Relaxed structures: P63/mmc Ti2InN(0001) on R-3m Bi2Se3(0001)

13 cells of Ti2InN(0001) on 7 of Bi2Se3(0001), with [52-70] along [41-50]; the film is strained by −0.7% and −0.7% in the plane and +0.6% along its normal. The learned potential PET-MAD placed the film on the substrate, for up to three pairs of terminations. DFT then relaxed up to 6 Å on each side of the interface, with the rest of the substrate held and the rest of the film rigid, and the same atoms of each slab alone.

The interface (42 Bi, 26 In, 26 N, 63 Se and 52 Ti atoms), relaxed in r2SCAN+rVV10:
209
Lattice="-2.0738 10.7757 0 -8.2951 -7.1838 0 0 0 53.76" pbc="T T F"
Se -8.287 -7.177 6.522
Se -6.213 -3.585 6.522
Se -8.287 0.007 6.522
Se -4.139 0.007 6.522
Se -6.213 3.599 6.522
Se -2.066 3.599 6.522
Se -4.139 7.191 6.522
Bi -8.289 -2.388 8.06
Bi -4.141 -2.388 8.06
Bi -6.215 1.204 8.06
Bi -2.067 1.204 8.06
Bi -8.289 4.795 8.06
Bi -4.141 4.795 8.06
Bi -2.067 8.387 8.06
Se -8.29 -4.786 9.997
Se -6.216 -1.194 9.997
Se -2.069 -1.194 9.997
Se -8.29 2.398 9.997
Se -4.143 2.398 9.997
Se -6.216 5.99 9.997
Se -2.069 5.99 9.997
Bi -6.221 -3.592 11.916
Bi -8.295 0 11.916
Bi -4.148 0 11.916
Bi 0 0 11.916
Bi -6.221 3.592 11.916
Bi -2.074 3.592 11.916
Bi -4.148 7.184 11.916
Se -8.295 -2.395 13.475
Se -4.148 -2.395 13.475
Se -6.221 1.197 13.475
Se -2.074 1.197 13.475
Se -8.295 4.789 13.475
Se -4.148 4.789 13.475
Se -2.074 8.381 13.475
Se -8.295 -4.789 16.221
Se -6.221 -1.197 16.221
Se -2.074 -1.197 16.221
Se -8.295 2.395 16.221
Se -4.148 2.395 16.221
Se -6.221 5.986 16.221
Se -2.074 5.986 16.221
Bi -6.221 -3.592 17.78
Bi -8.295 0 17.78
Bi -4.148 0 17.78
Bi 0 0 17.78
Bi -6.221 3.592 17.78
Bi -2.074 3.592 17.78
Bi -4.148 7.184 17.78
Se -8.295 -2.395 19.715
Se -4.148 -2.395 19.715
Se -6.221 1.197 19.715
Se -2.074 1.197 19.715
Se -8.295 4.789 19.715
Se -4.148 4.789 19.715
Se -2.074 8.381 19.715
Bi -8.295 -4.789 21.651
Bi -6.221 -1.197 21.651
Bi -2.074 -1.197 21.651
Bi -8.295 2.395 21.651
Bi -4.148 2.395 21.651
Bi -6.221 5.986 21.651
Bi -2.074 5.986 21.651
Se -6.221 -3.592 23.21
Se -8.295 0 23.21
Se -4.148 0 23.21
Se 0 0 23.21
Se -6.221 3.592 23.21
Se -2.074 3.592 23.21
Se -4.148 7.184 23.21
Se -8.295 -2.395 25.956
Se -4.148 -2.395 25.956
Se -6.221 1.197 25.956
Se -2.074 1.197 25.956
Se -8.295 4.789 25.956
Se -4.148 4.789 25.956
Se -2.074 8.381 25.956
Bi -8.295 -4.789 27.515
Bi -6.221 -1.197 27.515
Bi -2.074 -1.197 27.515
Bi -8.295 2.395 27.515
Bi -4.148 2.395 27.515
Bi -6.221 5.986 27.515
Bi -2.074 5.986 27.515
Se -6.222 3.602 29.18
Se -4.383 0.15 29.413
Se -6.26 -3.569 29.479
Se -2.019 3.59 29.53
Se -10.263 3.459 29.629
Se -4.245 7.153 29.614
Se -8.322 -0.037 29.657
Bi -8.275 -2.563 31.084
Bi -2.181 0.638 31.09
Bi -2.152 8.256 31.072
Bi -3.924 -1.97 31.162
Bi -6.181 1.8 33.032
Bi -4.405 4.325 33.047
Bi -7.481 4.617 33.046
Se -8.239 -4.445 33.639
Se -6.272 -1.494 33.623
Se -1.536 5.908 33.628
Se -5.768 7.151 33.747
Se -1.803 -1.247 33.753
Se -3.097 1.516 33.775
Se -9.198 2.006 33.751
Ti -8.105 -2.425 35.388
Ti -4.582 2.549 35.526
Ti -7.61 2.827 35.537
Ti -5.868 5.316 35.524
Ti -6.831 -5.197 35.604
Ti -5.079 -2.69 35.576
Ti -3.237 -0.185 35.569
Ti -6.33 0.058 35.6
Ti -9.371 0.327 35.581
Ti -1.544 2.274 35.577
Ti -2.845 5.047 35.599
Ti -4.175 7.807 35.566
Ti -2.313 10.214 35.577
N -5.237 -4.452 36.696
N -8.243 -4.165 36.738
N -3.472 -1.973 36.709
N -6.523 -1.675 36.735
N -1.705 0.522 36.711
N -4.749 0.801 36.692
N -7.767 1.067 36.7
N -2.986 3.29 36.697
N -6.021 3.565 36.672
N -9.033 3.844 36.713
N -1.239 5.75 36.732
N -4.274 6.035 36.703
N -2.505 8.527 36.714
Ti -8.414 -5.95 37.833
Ti -6.667 -3.422 37.806
Ti -1.873 -1.233 37.84
Ti -4.885 -0.941 37.829
Ti -7.953 -0.69 37.807
Ti -3.166 1.542 37.816
Ti -6.175 1.824 37.811
Ti -9.191 2.091 37.822
Ti -1.386 4.018 37.811
Ti -4.444 4.285 37.809
Ti -7.443 4.568 37.814
Ti -2.694 6.79 37.829
Ti -5.709 7.039 37.814
In -6.818 -5.186 40.211
In -5.063 -2.7 40.211
In -8.094 -2.423 40.211
In -3.308 -0.213 40.211
In -6.339 0.063 40.211
In -9.37 0.34 40.211
In -1.554 2.274 40.211
In -4.584 2.55 40.211
In -7.615 2.826 40.211
In -2.83 5.037 40.211
In -5.861 5.313 40.211
In -4.106 7.8 40.211
In -2.351 10.286 40.211
Ti -8.412 -5.926 42.572
Ti -6.657 -3.44 42.572
Ti -1.872 -1.229 42.572
Ti -4.903 -0.953 42.572
Ti -7.934 -0.677 42.572
Ti -3.148 1.534 42.572
Ti -6.179 1.81 42.572
Ti -9.21 2.086 42.572
Ti -1.393 4.02 42.572
Ti -4.424 4.297 42.572
Ti -7.455 4.573 42.572
Ti -2.669 6.783 42.572
Ti -5.7 7.06 42.572
N -5.223 -4.453 43.686
N -8.254 -4.177 43.686
N -3.468 -1.966 43.686
N -6.499 -1.69 43.686
N -1.713 0.52 43.686
N -4.744 0.797 43.686
N -7.775 1.073 43.686
N -2.99 3.283 43.686
N -6.02 3.56 43.686
N -9.051 3.836 43.686
N -1.235 5.77 43.686
N -4.266 6.046 43.686
N -2.511 8.533 43.686
Ti -6.816 -5.19 44.804
Ti -5.062 -2.703 44.804
Ti -8.093 -2.427 44.804
Ti -3.307 -0.216 44.804
Ti -6.338 0.06 44.804
Ti -9.369 0.336 44.804
Ti -1.552 2.27 44.804
Ti -4.583 2.547 44.804
Ti -7.614 2.823 44.804
Ti -2.828 5.033 44.804
Ti -5.859 5.31 44.804
Ti -4.105 7.796 44.804
Ti -2.35 10.283 44.804
In -8.41 -5.933 47.259
In -6.656 -3.446 47.259
In -1.87 -1.236 47.259
In -4.901 -0.959 47.259
In -7.932 -0.683 47.259
In -3.146 1.527 47.259
In -6.177 1.804 47.259
In -9.208 2.08 47.259
In -1.391 4.014 47.259
In -4.422 4.29 47.259
In -7.453 4.567 47.259
In -2.668 6.777 47.259
In -5.699 7.053 47.259

The strained slab of P63/mmc Ti2InN(0001) alone (26 In, 26 N and 52 Ti atoms), relaxed in r2SCAN+rVV10:
104
Lattice="-2.0738 10.7757 0 -8.2951 -7.1838 0 0 0 25.6" pbc="T T F"
Ti -6.872 -5.208 6.946
Ti -5.117 -2.721 6.946
Ti -8.148 -2.445 6.946
Ti -3.362 -0.234 6.946
Ti -6.393 0.042 6.946
Ti -9.424 0.318 6.946
Ti -1.608 2.252 6.946
Ti -4.638 2.529 6.946
Ti -7.669 2.805 6.946
Ti -2.884 5.015 6.946
Ti -5.915 5.292 6.946
Ti -4.16 7.778 6.946
Ti -2.405 10.265 6.946
N -5.275 -4.47 8.051
N -8.306 -4.193 8.051
N -3.52 -1.983 8.051
N -6.551 -1.707 8.051
N -1.765 0.504 8.051
N -4.796 0.78 8.051
N -7.827 1.056 8.051
N -3.041 3.267 8.051
N -6.072 3.543 8.051
N -9.103 3.819 8.051
N -1.287 5.753 8.051
N -4.317 6.03 8.051
N -2.563 8.516 8.051
Ti -8.463 -5.945 9.168
Ti -6.709 -3.458 9.168
Ti -1.923 -1.248 9.168
Ti -4.954 -0.971 9.168
Ti -7.985 -0.695 9.168
Ti -3.199 1.515 9.168
Ti -6.23 1.792 9.168
Ti -9.261 2.068 9.168
Ti -1.444 4.002 9.168
Ti -4.475 4.278 9.168
Ti -7.506 4.555 9.168
Ti -2.721 6.765 9.168
Ti -5.752 7.041 9.168
In -6.868 -5.204 11.562
In -5.113 -2.717 11.562
In -8.144 -2.441 11.562
In -3.359 -0.231 11.562
In -6.39 0.046 11.562
In -9.421 0.322 11.562
In -1.604 2.256 11.562
In -4.635 2.532 11.562
In -7.666 2.809 11.562
In -2.88 5.019 11.562
In -5.911 5.295 11.562
In -4.156 7.782 11.562
In -2.401 10.269 11.562
Ti -8.463 -5.944 13.923
Ti -6.708 -3.457 13.923
Ti -1.922 -1.247 13.923
Ti -4.953 -0.971 13.923
Ti -7.984 -0.694 13.923
Ti -3.198 1.516 13.923
Ti -6.229 1.792 13.923
Ti -9.26 2.069 13.923
Ti -1.444 4.003 13.923
Ti -4.474 4.279 13.923
Ti -7.505 4.555 13.923
Ti -2.72 6.766 13.923
Ti -5.751 7.042 13.923
N -5.273 -4.471 15.037
N -8.304 -4.194 15.037
N -3.518 -1.984 15.037
N -6.549 -1.708 15.037
N -1.764 0.503 15.037
N -4.795 0.779 15.037
N -7.826 1.055 15.037
N -3.04 3.266 15.037
N -6.071 3.542 15.037
N -9.102 3.818 15.037
N -1.285 5.752 15.037
N -4.316 6.029 15.037
N -2.561 8.515 15.037
Ti -6.867 -5.207 16.155
Ti -5.112 -2.721 16.155
Ti -8.143 -2.444 16.155
Ti -3.357 -0.234 16.155
Ti -6.388 0.042 16.155
Ti -9.419 0.319 16.155
Ti -1.603 2.253 16.155
Ti -4.634 2.529 16.155
Ti -7.665 2.805 16.155
Ti -2.879 5.016 16.155
Ti -5.91 5.292 16.155
Ti -4.155 7.779 16.155
Ti -2.4 10.265 16.155
In -8.461 -5.95 18.61
In -6.706 -3.464 18.61
In -1.92 -1.253 18.61
In -4.951 -0.977 18.61
In -7.982 -0.701 18.61
In -3.197 1.51 18.61
In -6.228 1.786 18.61
In -9.258 2.062 18.61
In -1.442 3.996 18.61
In -4.473 4.273 18.61
In -7.504 4.549 18.61
In -2.718 6.759 18.61
In -5.749 7.036 18.61
